Relaxed structures: Cmcm YSi(010) on I23 Bi12GeO20(110)

9 cells of YSi(010) on 2 of Bi12GeO20(110), with [102] along [1-1-1]; the film is strained by +1.7% and −3.7% in the plane and +0.4% along its normal. The learned potential PET-MAD placed the film on the substrate, for up to three pairs of terminations. DFT then relaxed up to 6 Å on each side of the interface, with the rest of the substrate held and the rest of the film rigid, and the same atoms of each slab alone.

The interface (72 Bi, 6 Ge, 120 O, 54 Si and 54 Y atoms), relaxed in r2SCAN+rVV10:
306
Lattice="8.7578 0 0 2.9193 16.514 0 0 0 50.4" pbc="T T F"
Bi 3.986 3.894 6.979
Bi 9.825 12.151 6.979
O 4.579 6.088 7.282
O 10.418 14.345 7.282
O 2.211 4.739 7.584
O 8.05 12.996 7.584
O 7.753 3.807 7.676
O 4.834 12.064 7.676
O 2.108 8.01 7.817
O 7.947 16.267 7.817
Bi 6.62 5.677 8.119
Bi 3.701 13.934 8.119
Bi 2.961 0.207 8.174
Bi 8.8 8.464 8.174
O 3.488 2.208 8.33
O 9.326 10.465 8.33
O 5.245 4.147 8.763
Bi 2.96 6.446 8.806
O 2.326 12.404 8.763
Bi 8.798 14.703 8.806
O 0.713 0.889 8.938
Bi 0.623 3.514 8.921
O 6.552 9.146 8.938
Bi 6.462 11.77 8.921
Bi 6.081 2.1 9.281
Bi 3.162 10.357 9.281
O 9.261 5.673 9.448
O 6.341 13.93 9.448
O 6.378 6.574 10.205
O 3.459 14.831 10.205
O 3.364 0.032 10.277
Ge 0.044 0.052 10.305
O 7.042 0.07 10.34
O 4.123 8.327 10.34
Ge 5.883 8.309 10.305
O 9.202 8.289 10.277
O 7.624 3.202 10.373
O 4.705 11.459 10.373
O 5.091 2.379 11.15
O 2.172 10.636 11.15
Bi 8.839 6.318 11.371
Bi 5.92 14.575 11.371
Bi 2.974 1.863 11.456
Bi 8.813 10.12 11.456
Bi 4.885 4.929 11.692
Bi 10.723 13.186 11.692
O 0.633 0.744 11.815
O 6.472 9.001 11.815
O 2.174 6.314 11.977
O 8.013 14.571 11.977
O 0.747 4.045 12.203
O 6.585 12.302 12.203
Bi 7.827 2.827 12.501
Bi 4.907 11.084 12.501
Bi 3.039 8.068 12.716
Bi 8.877 16.325 12.716
O 6.607 4.652 12.859
O 3.687 12.909 12.859
O 3.513 0.578 13.032
O 9.352 8.834 13.032
O 3.687 3.736 13.085
O 4.696 6.641 13.123
O 9.526 11.992 13.085
O 10.534 14.898 13.123
Bi 1.988 4.601 13.938
Bi 6.594 7.536 13.861
Bi 7.827 12.858 13.938
Bi 3.675 15.793 13.861
O 8.131 0.593 14.713
O 1.776 2.512 14.675
O 5.212 8.85 14.713
O 7.615 10.769 14.675
O 2.293 7.633 14.766
O 8.131 15.89 14.766
O 8.022 3.651 14.939
O 5.103 11.908 14.939
Bi 3.675 1.426 15.082
Bi 9.513 9.683 15.082
Bi 5.895 4.193 15.297
Bi 2.976 12.45 15.297
O 6.432 6.185 15.62
O 3.513 14.442 15.62
O 2.293 0.031 15.793
O 8.131 8.287 15.793
O 3.51 4.964 16.028
O 9.348 13.221 16.028
Bi 8.877 2.151 16.115
Bi 5.958 10.408 16.115
Bi 3.675 7.552 16.33
Bi 9.513 15.809 16.33
Bi 8.877 6.295 16.441
Bi 5.958 14.552 16.441
O 6.432 1.494 16.62
O 3.513 9.751 16.62
O 3.51 2.458 17.474
O 1.147 4.128 17.474
Ge 2.919 4.128 17.474
O 6.348 4.128 17.474
O 1.776 7.361 17.474
O 9.349 10.715 17.474
O 3.429 12.386 17.474
O 6.986 12.386 17.474
Ge 8.758 12.386 17.474
O 7.615 15.618 17.474
O 8.022 6.563 18.328
O 5.103 14.82 18.328
Bi 5.895 2.211 18.507
Bi 2.976 10.468 18.507
Bi 5.895 5.982 18.619
Bi 2.976 14.239 18.619
Bi 1.988 0.829 18.834
Bi 7.827 9.086 18.834
O 3.51 4.964 18.921
O 9.348 13.221 18.921
O 8.022 2.172 19.155
O 5.103 10.429 19.155
O 3.687 8.126 19.329
O 9.526 16.383 19.329
Bi 1.988 6.955 19.652
Bi 7.827 15.212 19.652
Bi 8.877 3.94 19.867
Bi 5.958 12.197 19.867
O 3.687 0.524 20.009
O 9.526 8.781 20.009
O 6.432 4.706 20.183
O 6.607 7.864 20.236
O 3.513 12.963 20.183
O 3.687 16.121 20.236
O 1.776 2.512 20.274
O 7.615 10.769 20.274
Bi 3.675 3.408 21.011
Bi 9.513 11.665 21.011
Bi 7.827 0.472 21.088
Bi 4.907 8.729 21.088
O 4.696 6.641 21.826
O 10.534 14.898 21.826
O 8.131 3.505 21.917
O 2.293 4.722 21.864
O 5.212 11.762 21.917
O 8.131 12.979 21.864
O 2.184 7.78 22.09
O 8.022 16.037 22.09
Bi 6.594 5.554 22.233
Bi 3.675 13.811 22.233
Bi 2.976 0.064 22.448
Bi 8.814 8.321 22.448
O 3.513 2.056 22.766
O 9.295 10.344 22.77
O 5.149 4.189 22.905
O 2.297 12.411 22.92
O 0.622 0.684 23.082
O 6.459 8.816 23.151
Bi 3.054 6.313 23.266
Bi 8.908 14.521 23.276
Bi 5.94 2.203 23.384
Bi 6.619 11.701 23.424
Bi 0.796 3.603 23.468
O 9.329 5.746 23.735
Bi 2.956 10.429 23.677
O 6.482 13.825 23.792
O 7.463 3.382 24.389
Ge 0.075 0.025 24.608
O 3.185 0.064 24.647
O 7.056 0.156 24.626
O 9.278 8.325 24.645
O 4.707 11.456 24.602
Ge 5.849 8.209 24.689
O 4.097 8.274 24.696
O 3.449 14.859 24.838
O 6.375 6.53 25.007
O 5.161 2.089 25.338
O 2.233 10.642 25.628
Bi 2.978 1.893 25.713
Bi 8.833 10.087 25.738
Bi 5.986 14.607 25.711
Bi 8.752 6.215 25.835
O 0.637 1.063 25.942
O 9.478 4.102 25.871
O 6.523 9.313 25.917
O 8.108 14.925 26.027
Bi 7.866 2.842 26.413
Bi 4.855 10.729 26.614
Bi 5.87 0.254 26.657
Bi 5.183 5.235 26.658
O 6.068 12.399 26.93
Bi 2.631 13.806 27.018
O 7.185 5.006 27.279
O 3.772 0.864 27.4
Bi 2.602 8.242 27.442
O 9.162 8.942 27.523
O 1.78 6.326 27.609
O 4.76 6.977 27.783
O 4.441 14.787 27.932
O 5.383 3.369 28.148
O 3.674 12.166 28.145
O 10.595 15.553 28.119
Bi 8.645 12.381 28.255
Bi 1.353 3.074 28.448
Y 5.567 13.191 28.983
Y 3.663 16.418 29.099
Y 4.18 2.054 29.338
Y 7.009 4.062 29.454
Y 8.426 9.394 29.559
Y 1.764 5.824 29.727
Y 5.09 7.547 29.803
Y 2.745 11.4 29.913
Y 9.34 14.947 29.879
Si 7.785 6.691 30.636
Si 2.313 8.535 30.626
Si 5.602 10.419 30.592
Si 6.497 15.805 30.645
Si 6.843 1.254 30.664
Si 4.456 4.862 30.771
Si 8.81 12.18 30.917
Si 3.224 14.068 30.858
Si 1.287 3.005 31.027
Si 5.193 0.285 32.156
Si 6.137 5.798 32.221
Si 9.4 7.616 32.173
Si 3.973 9.484 32.163
Si 7.134 11.273 32.281
Si 4.894 14.972 32.294
Si 8.367 2.13 32.356
Si 2.919 3.982 32.378
Si 10.409 13.145 32.356
Y 2.451 1.171 32.898
Y 5.654 3.039 32.882
Y 8.878 4.904 32.92
Y 3.407 6.741 32.907
Y 6.675 8.54 32.891
Y 9.932 10.335 32.909
Y 4.436 12.221 32.902
Y 7.602 14.056 32.904
Y 10.892 15.913 32.917
Y 5.197 0.289 35.225
Y 8.441 2.124 35.225
Y 2.926 3.958 35.225
Y 6.17 5.793 35.225
Y 9.414 7.628 35.225
Y 3.9 9.463 35.225
Y 7.143 11.298 35.225
Y 10.387 13.133 35.225
Y 4.873 14.968 35.225
Si 2.442 1.206 35.917
Si 5.686 3.041 35.917
Si 8.929 4.876 35.917
Si 3.415 6.711 35.917
Si 6.659 8.546 35.917
Si 9.903 10.381 35.917
Si 4.388 12.215 35.917
Si 7.632 14.05 35.917
Si 10.876 15.885 35.917
Si 0.82 0.289 37.516
Si 4.064 2.124 37.516
Si 7.308 3.959 37.516
Si 1.793 5.794 37.516
Si 5.037 7.628 37.516
Si 8.281 9.463 37.516
Si 2.766 11.298 37.516
Si 6.01 13.133 37.516
Si 9.254 14.968 37.516
Y 6.819 1.206 38.209
Y 1.305 3.041 38.209
Y 4.549 4.876 38.209
Y 7.792 6.71 38.209
Y 2.278 8.545 38.209
Y 5.522 10.38 38.209
Y 8.765 12.215 38.209
Y 3.251 14.05 38.209
Y 6.495 15.885 38.209
Y 0.818 0.287 40.496
Y 4.061 2.122 40.496
Y 7.305 3.957 40.496
Y 1.791 5.792 40.496
Y 5.034 7.627 40.496
Y 8.278 9.462 40.496
Y 2.764 11.296 40.496
Y 6.008 13.131 40.496
Y 9.251 14.966 40.496
Si 6.817 1.207 41.209
Si 1.303 3.042 41.209
Si 4.547 4.877 41.209
Si 7.79 6.712 41.209
Si 2.276 8.546 41.209
Si 5.52 10.381 41.209
Si 8.764 12.216 41.209
Si 3.249 14.051 41.209
Si 6.493 15.886 41.209
Si 5.194 0.289 42.787
Si 8.438 2.124 42.787
Si 2.924 3.959 42.787
Si 6.167 5.793 42.787
Si 9.411 7.628 42.787
Si 3.897 9.463 42.787
Si 7.14 11.298 42.787
Si 10.384 13.133 42.787
Si 4.87 14.968 42.787
Y 2.436 1.206 43.411
Y 5.679 3.041 43.411
Y 8.923 4.875 43.411
Y 3.409 6.71 43.411
Y 6.653 8.545 43.411
Y 9.896 10.38 43.411
Y 4.382 12.215 43.411
Y 7.626 14.05 43.411
Y 10.869 15.885 43.411

The strained slab of Cmcm YSi(010) alone (54 Si and 54 Y atoms), relaxed in r2SCAN+rVV10:
108
Lattice="8.7578 0 0 2.9193 16.514 0 0 0 26.88" pbc="T T F"
Y 0.774 0.275 6.741
Y 4.018 2.11 6.741
Y 7.261 3.945 6.741
Y 1.747 5.78 6.741
Y 4.99 7.615 6.741
Y 8.234 9.45 6.741
Y 2.72 11.285 6.741
Y 5.964 13.12 6.741
Y 9.207 14.954 6.741
Si 6.775 1.193 7.349
Si 1.26 3.027 7.349
Si 4.504 4.862 7.349
Si 7.748 6.697 7.349
Si 2.233 8.532 7.349
Si 5.477 10.367 7.349
Si 8.721 12.202 7.349
Si 3.207 14.037 7.349
Si 6.45 15.872 7.349
Si 5.153 0.275 8.952
Si 8.396 2.11 8.952
Si 2.882 3.945 8.952
Si 6.126 5.779 8.952
Si 9.37 7.614 8.952
Si 3.855 9.449 8.952
Si 7.099 11.284 8.952
Si 10.343 13.119 8.952
Si 4.829 14.954 8.952
Y 2.396 1.192 9.642
Y 5.64 3.027 9.642
Y 8.883 4.862 9.642
Y 3.369 6.697 9.642
Y 6.613 8.532 9.642
Y 9.856 10.367 9.642
Y 4.342 12.202 9.642
Y 7.586 14.037 9.642
Y 10.83 15.871 9.642
Y 5.153 0.275 11.949
Y 8.397 2.11 11.949
Y 2.883 3.945 11.949
Y 6.127 5.779 11.949
Y 9.37 7.614 11.949
Y 3.856 9.449 11.949
Y 7.1 11.284 11.949
Y 10.343 13.119 11.949
Y 4.829 14.954 11.949
Si 2.399 1.192 12.641
Si 5.642 3.027 12.641
Si 8.886 4.862 12.641
Si 3.372 6.697 12.641
Si 6.615 8.532 12.641
Si 9.859 10.367 12.641
Si 4.345 12.202 12.641
Si 7.589 14.037 12.641
Si 10.832 15.871 12.641
Si 0.777 0.275 14.239
Si 4.02 2.11 14.239
Si 7.264 3.945 14.239
Si 1.75 5.78 14.239
Si 4.994 7.615 14.239
Si 8.237 9.45 14.239
Si 2.723 11.284 14.239
Si 5.967 13.119 14.239
Si 9.21 14.954 14.239
Y 6.776 1.192 14.933
Y 1.262 3.027 14.933
Y 4.505 4.862 14.933
Y 7.749 6.697 14.933
Y 2.235 8.531 14.933
Y 5.478 10.366 14.933
Y 8.722 12.201 14.933
Y 3.208 14.036 14.933
Y 6.451 15.871 14.933
Y 0.774 0.273 17.219
Y 4.018 2.108 17.219
Y 7.262 3.943 17.219
Y 1.747 5.778 17.219
Y 4.991 7.613 17.219
Y 8.235 9.448 17.219
Y 2.72 11.283 17.219
Y 5.964 13.117 17.219
Y 9.208 14.952 17.219
Si 6.774 1.193 17.932
Si 1.26 3.028 17.932
Si 4.503 4.863 17.932
Si 7.747 6.698 17.932
Si 2.233 8.533 17.932
Si 5.476 10.367 17.932
Si 8.72 12.202 17.932
Si 3.206 14.037 17.932
Si 6.45 15.872 17.932
Si 5.151 0.275 19.51
Si 8.394 2.11 19.51
Si 2.88 3.945 19.51
Si 6.124 5.78 19.51
Si 9.367 7.614 19.51
Si 3.853 9.449 19.51
Si 7.097 11.284 19.51
Si 10.341 13.119 19.51
Si 4.826 14.954 19.51
Y 2.392 1.192 20.135
Y 5.636 3.027 20.135
Y 8.88 4.862 20.135
Y 3.365 6.696 20.135
Y 6.609 8.531 20.135
Y 9.853 10.366 20.135
Y 4.338 12.201 20.135
Y 7.582 14.036 20.135
Y 10.826 15.871 20.135
